Relaxed structures from a DFT study of MoOBr adsorbed on Mo(321)

They can include metastable forms and reference structures, such as a clean host or a free molecule. Learned potentials proposed many of the starting structures, and made any amorphous part.

A slab (BrMo67O), relaxed in rev-vdW-DF2 with the first 30 atoms held:
69
Lattice="9.9571 0 0 -1.9914 11.1768 0 0 0 22.5" pbc="T T F"
Mo 0 0 6
Mo 7.966 1.863 6
Mo 5.974 3.726 6
Mo 3.983 5.588 6
Mo 1.991 7.451 6
Mo 0 9.314 6
Mo 2.987 0.532 6.841
Mo 0.996 2.395 6.841
Mo 8.961 4.258 6.841
Mo 6.97 6.121 6.841
Mo 4.978 7.983 6.841
Mo 2.987 9.846 6.841
Mo 5.974 1.065 7.683
Mo 3.983 2.927 7.683
Mo 1.991 4.79 7.683
Mo 0 6.653 7.683
Mo 7.966 8.516 7.683
Mo 5.974 10.379 7.683
Mo 8.961 1.597 8.525
Mo 6.97 3.46 8.525
Mo 4.978 5.322 8.525
Mo 2.987 7.185 8.525
Mo 0.996 9.048 8.525
Mo -0.996 10.911 8.525
Mo 3.983 0.266 9.366
Mo 1.991 2.129 9.366
Mo 0 3.992 9.366
Mo 7.966 5.854 9.366
Mo 5.974 7.717 9.366
Mo 3.983 9.58 9.366
Mo 6.98 0.801 10.224
Mo 4.993 2.657 10.222
Mo 3.002 4.523 10.221
Mo 1.019 6.388 10.213
Mo -0.979 8.244 10.214
Mo 6.967 10.109 10.169
Mo 0.046 10.635 11.046
Mo 0.029 1.315 11.062
Mo 8 3.174 11.059
Mo 6.016 5.032 11.073
Mo 4.024 6.896 11.077
Mo 2.031 8.757 11.067
Mo 3.014 1.858 11.926
Mo 1 3.722 11.867
Mo -0.957 5.574 11.905
Mo 6.997 7.44 11.916
Mo 4.998 9.315 11.87
Mo 3.021 11.164 11.904
Mo 7.968 9.863 12.693
Mo 7.955 0.519 12.763
Mo 5.967 2.397 12.788
Mo 3.975 4.233 12.76
Mo 2.003 6.09 12.772
Mo 0.047 7.971 12.816
Mo 0.95 1.101 13.532
Mo 8.945 2.965 13.47
Mo 6.935 4.811 13.49
Mo 4.97 6.683 13.484
Mo 3.014 8.515 13.491
Mo 0.995 10.406 13.524
Mo 3.977 10.865 14.244
Mo 3.999 1.548 14.291
Mo 1.962 3.448 14.307
Mo -0.021 5.299 14.252
Mo 8.006 7.169 14.281
Mo 5.927 9.055 14.335
Mo -1.094 9.76 14.909
O 7.367 8.567 15.665
Br 3.146 2.706 16.484

A slab (BrMo67O), relaxed in rev-vdW-DF2 with the first 30 atoms held:
69
Lattice="9.9571 0 0 -1.9914 11.1768 0 0 0 22.5" pbc="T T F"
Mo 0 0 6
Mo 7.966 1.863 6
Mo 5.974 3.726 6
Mo 3.983 5.588 6
Mo 1.991 7.451 6
Mo 0 9.314 6
Mo 2.987 0.532 6.841
Mo 0.996 2.395 6.841
Mo 8.961 4.258 6.841
Mo 6.97 6.121 6.841
Mo 4.978 7.983 6.841
Mo 2.987 9.846 6.841
Mo 5.974 1.065 7.683
Mo 3.983 2.927 7.683
Mo 1.991 4.79 7.683
Mo 0 6.653 7.683
Mo 7.966 8.516 7.683
Mo 5.974 10.379 7.683
Mo 8.961 1.597 8.525
Mo 6.97 3.46 8.525
Mo 4.978 5.322 8.525
Mo 2.987 7.185 8.525
Mo 0.996 9.048 8.525
Mo -0.996 10.911 8.525
Mo 3.983 0.266 9.366
Mo 1.991 2.129 9.366
Mo 0 3.992 9.366
Mo 7.966 5.854 9.366
Mo 5.974 7.717 9.366
Mo 3.983 9.58 9.366
Mo 6.98 0.8 10.221
Mo 4.998 2.658 10.22
Mo 3.007 4.523 10.218
Mo 1.019 6.383 10.217
Mo -0.978 8.239 10.223
Mo 6.98 10.104 10.185
Mo 0.047 10.618 11.05
Mo 0.03 1.309 11.061
Mo 8.006 3.171 11.066
Mo 6.012 5.035 11.07
Mo 4.03 6.894 11.073
Mo 2.026 8.767 11.074
Mo 3.02 1.838 11.904
Mo 1.03 3.708 11.903
Mo -0.954 5.563 11.907
Mo 7.003 7.443 11.923
Mo 5.003 9.314 11.863
Mo 3.027 11.173 11.915
Mo 7.972 9.854 12.735
Mo 7.948 0.506 12.763
Mo 5.978 2.421 12.786
Mo 4 4.225 12.769
Mo 2.013 6.11 12.776
Mo 0.059 7.958 12.823
Mo 0.927 1.074 13.489
Mo 8.916 2.96 13.492
Mo 6.935 4.795 13.502
Mo 4.979 6.677 13.487
Mo 3.046 8.514 13.472
Mo 0.999 10.355 13.542
Mo 3.901 1.593 14.25
Mo 1.948 3.427 14.213
Mo 4.024 10.868 14.229
Mo -0.04 5.287 14.256
Mo 8.018 7.129 14.285
Mo 5.964 9.069 14.345
Mo -1.087 9.675 15.026
O 7.371 8.513 15.686
Br 0.862 11.054 16.2

A slab (BrMo67O), relaxed in rev-vdW-DF2 with the first 30 atoms held:
69
Lattice="9.9571 0 0 -1.9914 11.1768 0 0 0 22.5" pbc="T T F"
Mo 0 0 6
Mo 7.966 1.863 6
Mo 5.974 3.726 6
Mo 3.983 5.588 6
Mo 1.991 7.451 6
Mo 0 9.314 6
Mo 2.987 0.532 6.841
Mo 0.996 2.395 6.841
Mo 8.961 4.258 6.841
Mo 6.97 6.121 6.841
Mo 4.978 7.983 6.841
Mo 2.987 9.846 6.841
Mo 5.974 1.065 7.683
Mo 3.983 2.927 7.683
Mo 1.991 4.79 7.683
Mo 0 6.653 7.683
Mo 7.966 8.516 7.683
Mo 5.974 10.379 7.683
Mo 8.961 1.597 8.525
Mo 6.97 3.46 8.525
Mo 4.978 5.322 8.525
Mo 2.987 7.185 8.525
Mo 0.996 9.048 8.525
Mo -0.996 10.911 8.525
Mo 3.983 0.266 9.366
Mo 1.991 2.129 9.366
Mo 0 3.992 9.366
Mo 7.966 5.854 9.366
Mo 5.974 7.717 9.366
Mo 3.983 9.58 9.366
Mo 6.995 0.788 10.215
Mo 4.992 2.655 10.217
Mo 2.99 4.515 10.171
Mo 1.008 6.389 10.231
Mo -0.973 8.248 10.216
Mo 6.99 10.106 10.22
Mo 0.045 1.31 11.077
Mo 8.001 3.167 11.066
Mo 6.011 5.045 11.053
Mo 4.014 6.89 11.058
Mo 2.039 8.766 11.072
Mo 0.043 10.621 11.074
Mo 3.016 1.854 11.922
Mo 1.015 3.724 11.869
Mo -0.962 5.562 11.895
Mo 7.009 7.423 11.917
Mo 5.017 9.284 11.923
Mo 3.03 11.159 11.906
Mo 3.981 4.276 12.709
Mo 1.976 6.108 12.735
Mo 7.988 0.514 12.774
Mo 6.028 2.367 12.813
Mo -0.003 7.991 12.784
Mo 7.981 9.833 12.77
Mo 0.987 1.111 13.487
Mo 8.983 2.921 13.498
Mo 6.956 4.787 13.53
Mo 2.944 8.558 13.479
Mo 0.966 10.39 13.491
Mo 4.94 6.658 13.598
Mo -0.01 5.269 14.221
Mo 7.963 7.17 14.236
Mo 5.973 9.024 14.233
Mo 3.945 10.911 14.246
Mo 4.037 1.587 14.295
Mo 1.946 3.476 14.346
Mo 4.87 4.206 14.954
O 3.362 2.936 15.668
Br 4.331 6.45 16.193

A slab (BrMo67O), relaxed in rev-vdW-DF2 with the first 30 atoms held:
69
Lattice="9.9571 0 0 -1.9914 11.1768 0 0 0 22.5" pbc="T T F"
Mo 0 0 6
Mo 7.966 1.863 6
Mo 5.974 3.726 6
Mo 3.983 5.588 6
Mo 1.991 7.451 6
Mo 0 9.314 6
Mo 2.987 0.532 6.841
Mo 0.996 2.395 6.841
Mo 8.961 4.258 6.841
Mo 6.97 6.121 6.841
Mo 4.978 7.983 6.841
Mo 2.987 9.846 6.841
Mo 5.974 1.065 7.683
Mo 3.983 2.927 7.683
Mo 1.991 4.79 7.683
Mo 0 6.653 7.683
Mo 7.966 8.516 7.683
Mo 5.974 10.379 7.683
Mo 8.961 1.597 8.525
Mo 6.97 3.46 8.525
Mo 4.978 5.322 8.525
Mo 2.987 7.185 8.525
Mo 0.996 9.048 8.525
Mo -0.996 10.911 8.525
Mo 3.983 0.266 9.366
Mo 1.991 2.129 9.366
Mo 0 3.992 9.366
Mo 7.966 5.854 9.366
Mo 5.974 7.717 9.366
Mo 3.983 9.58 9.366
Mo 6.972 0.796 10.23
Mo 4.992 2.658 10.217
Mo 3.004 4.531 10.215
Mo 1.019 6.383 10.219
Mo -0.979 8.242 10.214
Mo 6.97 10.107 10.171
Mo 0.045 10.635 11.048
Mo 0.019 1.306 11.055
Mo 8.006 3.171 11.064
Mo 6.014 5.031 11.069
Mo 4.026 6.901 11.076
Mo 2.035 8.763 11.07
Mo 5.005 0.003 11.924
Mo 2.995 1.869 11.86
Mo 1.026 3.704 11.911
Mo -0.957 5.568 11.908
Mo 6.997 7.437 11.92
Mo 4.999 9.319 11.869
Mo 7.964 9.86 12.694
Mo 7.943 0.511 12.776
Mo 5.955 2.403 12.772
Mo 3.994 4.225 12.758
Mo 2.003 6.107 12.769
Mo 0.055 7.971 12.815
Mo 0.981 1.07 13.544
Mo 8.924 2.957 13.482
Mo 6.937 4.788 13.486
Mo 4.972 6.69 13.483
Mo 3.021 8.533 13.489
Mo 0.991 10.42 13.515
Mo 1.999 3.395 14.234
Mo 3.933 1.638 14.326
Mo -0.053 5.313 14.252
Mo 8.025 7.144 14.289
Mo 5.94 9.051 14.344
Mo 4.015 10.838 14.295
Mo -1.085 9.75 14.904
O 7.388 8.542 15.668
Br 5.235 0.92 16.454

A slab (BrMo67O), relaxed in rev-vdW-DF2 with the first 30 atoms held:
69
Lattice="9.9571 0 0 -1.9914 11.1768 0 0 0 22.5" pbc="T T F"
Mo 0 0 6
Mo 7.966 1.863 6
Mo 5.974 3.726 6
Mo 3.983 5.588 6
Mo 1.991 7.451 6
Mo 0 9.314 6
Mo 2.987 0.532 6.841
Mo 0.996 2.395 6.841
Mo 8.961 4.258 6.841
Mo 6.97 6.121 6.841
Mo 4.978 7.983 6.841
Mo 2.987 9.846 6.841
Mo 5.974 1.065 7.683
Mo 3.983 2.927 7.683
Mo 1.991 4.79 7.683
Mo 0 6.653 7.683
Mo 7.966 8.516 7.683
Mo 5.974 10.379 7.683
Mo 8.961 1.597 8.525
Mo 6.97 3.46 8.525
Mo 4.978 5.322 8.525
Mo 2.987 7.185 8.525
Mo 0.996 9.048 8.525
Mo -0.996 10.911 8.525
Mo 3.983 0.266 9.366
Mo 1.991 2.129 9.366
Mo 0 3.992 9.366
Mo 7.966 5.854 9.366
Mo 5.974 7.717 9.366
Mo 3.983 9.58 9.366
Mo 6.985 0.801 10.206
Mo 5.003 2.654 10.229
Mo 3.011 4.518 10.214
Mo 1.013 6.378 10.213
Mo -0.984 8.231 10.194
Mo 6.98 10.115 10.198
Mo 0.036 1.305 11.075
Mo 8.003 3.157 11.078
Mo 6.028 5.025 11.076
Mo 4.015 6.889 11.067
Mo 2.022 8.758 11.055
Mo 0.048 10.643 11.065
Mo 3.04 1.861 11.903
Mo 1.028 3.7 11.919
Mo -0.976 5.572 11.925
Mo 6.983 7.44 11.927
Mo 4.987 9.298 11.866
Mo 3.023 11.161 11.9
Mo 8.03 9.807 12.693
Mo 7.984 0.476 12.806
Mo 5.995 2.382 12.785
Mo 4.012 4.265 12.773
Mo 2.003 6.092 12.762
Mo 0.019 7.966 12.751
Mo 1.024 1.034 13.548
Mo 8.939 2.956 13.536
Mo 6.974 4.823 13.495
Mo 4.939 6.643 13.475
Mo 2.93 8.541 13.486
Mo 0.999 10.384 13.493
Mo 3.999 1.578 14.209
Mo 1.961 3.454 14.226
Mo -0.044 5.374 14.237
Mo 7.971 7.331 14.31
Mo 5.744 8.962 14.31
Mo 3.985 10.866 14.281
Mo 7.321 10.872 14.994
O 7.393 8.899 15.528
Br 0.136 2.041 16.017
